Relaxed point defects in ThZr3S8 (P-3m1)

Each is one defect in a periodic cell, named by the atoms that it adds and removes. Nearby atoms may have rearranged, and its site needn't be the most stable one. Unless it was free, the lattice is the bulk crystal's, which may come from another functional.

One S vacancy (S47Th6Zr18, net moment 1.8 μB), relaxed in r2SCAN+D4:
71
Lattice="0 0 -11.8281 0 -13.2452 0 -11.4707 6.6226 0" pbc="T T T"
Zr -5.674 -3.381 -11.791
Zr -5.808 3.241 -11.791
Th -3.769 -6.667 -11.473
Th -7.713 -0.045 -11.469
S -9.537 -5.511 -10.643
S -0.006 -2.101 -10.556
S -1.945 1.111 -10.643
S -3.764 -9.187 -10.386
S -7.603 -8.843 -10.391
S -7.718 -2.566 -10.385
S -3.879 -2.22 -10.391
S -5.923 -5.479 -10.321
S -1.686 -5.293 -10.346
S -5.558 1.144 -10.32
S -9.797 1.33 -10.346
S -0.007 -10.739 -7.538
S -2.175 -1.25 -7.496
S -9.308 5.372 -7.496
S -7.652 -4.417 -7.351
S -3.831 2.206 -7.35
S -5.768 -7.779 -7.309
S -1.86 -7.714 -7.327
S -3.856 -4.359 -7.303
S -0.006 -4.4 -7.338
S -5.716 -1.156 -7.309
S -9.622 -1.091 -7.327
S -7.626 2.264 -7.303
Th -0.006 0.004 -6.42
Zr -1.903 -9.927 -5.977
Zr -7.657 -6.636 -5.959
Zr -0.006 -6.582 -5.964
Zr -9.58 -3.304 -5.977
Zr -5.768 -3.326 -5.956
Zr -3.826 -0.015 -5.959
Zr -5.715 3.297 -5.956
Zr -1.931 -3.294 -5.944
Zr -9.552 3.329 -5.943
Th -3.829 -6.62 -5.706
Th -7.654 0.002 -5.705
S -1.889 -12.145 -4.685
S -9.594 -5.523 -4.685
S -0.006 -2.169 -4.674
S -7.645 -8.827 -4.56
S -0.006 -8.827 -4.582
S -3.838 -2.205 -4.56
S -3.783 -9.055 -4.467
S -5.953 -5.436 -4.468
S -1.738 -5.378 -4.458
S -7.7 -2.433 -4.467
S -9.746 1.245 -4.458
S -5.529 1.187 -4.468
S -9.284 -7.843 -1.608
S -7.474 -4.519 -1.55
S -2.198 -1.22 -1.608
S -4.008 2.104 -1.55
S -0.006 -4.164 -1.532
S -0.006 -10.666 -1.441
S -5.69 -7.813 -1.329
S -3.83 -4.429 -1.333
S -5.793 -1.19 -1.327
S -7.652 2.191 -1.332
S -1.725 -7.779 -1.125
S -9.757 -1.157 -1.123
Th -0.006 -13.24 -0.514
Zr -2.24 -10.147 -0.293
Zr -9.242 -3.525 -0.293
Zr -0.006 -6.135 -0.184
Zr -7.6 -6.761 -0.021
Zr -1.979 -3.193 -0.004
Zr -3.882 -0.139 -0.021
Zr -9.503 3.429 -0.003
